La2AgSn3 (Cm)

This crystal was modelled from La2AgIn3 (Cm; itself a constructed crystal) by replacing In by Sn.

How was it computed?
Structure relaxed by r2SCAN in a DFT program. Relaxed separately: the hybrid HSE06.

Computing times, on virtual CPUs of a shared Intel Xeon server
Method | k-points | One run
r2SCAN | 9×9×6 | 2.6 min on 4 CPUs
r2SCAN+SOC | 9×9×6 | 3 min on 12 CPUs
HSE06 | 7×7×5 | 3.9 min on 8 CPUs
One run is the wall time to compute the 6-atom cell from scratch, at fixed geometry with those k-points, plus any analysis of its bands, orbitals and charges, which differs between methods.

The plasma energy is the unscreened one, from the bands' slopes on the Fermi surface, which was sampled on a fine grid of its own, and not on the k-mesh. It is not the plasmon's energy, which is shifted by transitions between bands. Among metals that have been measured, Drude fits to optical data mostly come within 10% of such values for simple and noble metals. They are up to about 40% lower for transition metals and their compounds, and lower still for strongly correlated ones. The mean over directions is a root mean square. The resistivity is only the part that phonons cause in a perfect, ordered crystal, by the Boltzmann equation with harmonic phonons and no thermal expansion. In tests, half of 74 compounds measured 1.1 to 2 times r2SCAN's value, or 1.2 to 2.1 times PBEsol's, in part from their defects. A quarter measured more, carbides often several times as much, and a few about a third less than was computed. The mean over directions is the inverse of the mean conductivity, and is near a polycrystal's value. HSE06 tends to make a metal's bands too wide and its moments too large, so a GGA is often nearer to measurement.

Where are the atoms?
The crystal is monoclinic (Cm). Its primitive cell in POSCAR format:
La2AgSn3
1.0
5.9971 -2.3745 0.2916
5.9971 2.3745 0.2916
-5.3075 0 5.5574
Ag Sn La
1 3 2
Direct
0.6303 0.6303 0.452
0.621 0.621 0.8251
0.3285 0.3285 0.0379
0.2851 0.2851 0.5786
0.0161 0.0161 0.0047
0.9061 0.9061 0.4048

What is known of its stability?
At 0 K, r2SCAN finds no imaginary vibration in a supercell of 48 atoms.

What does the calculation predict?
Method | Formation energy (eV/atom) | Volume per atom (Å³) | Resistivity from phonons at 300 K (mean over directions), in μΩ cm | Drude plasma energy (mean over directions), in eV
r2SCAN | −0.663 | 27.60 | 96.2 | 2.52
HSE06 | −0.692 | 27.43 | n/a | n/a

It has no band gap in r2SCAN, and the states at the Fermi level are mainly La d and Sn p. It has none in HSE06 either. The machine-learned potential SevenNet-l3i5 has no result, as it relaxes the crystal to another structure.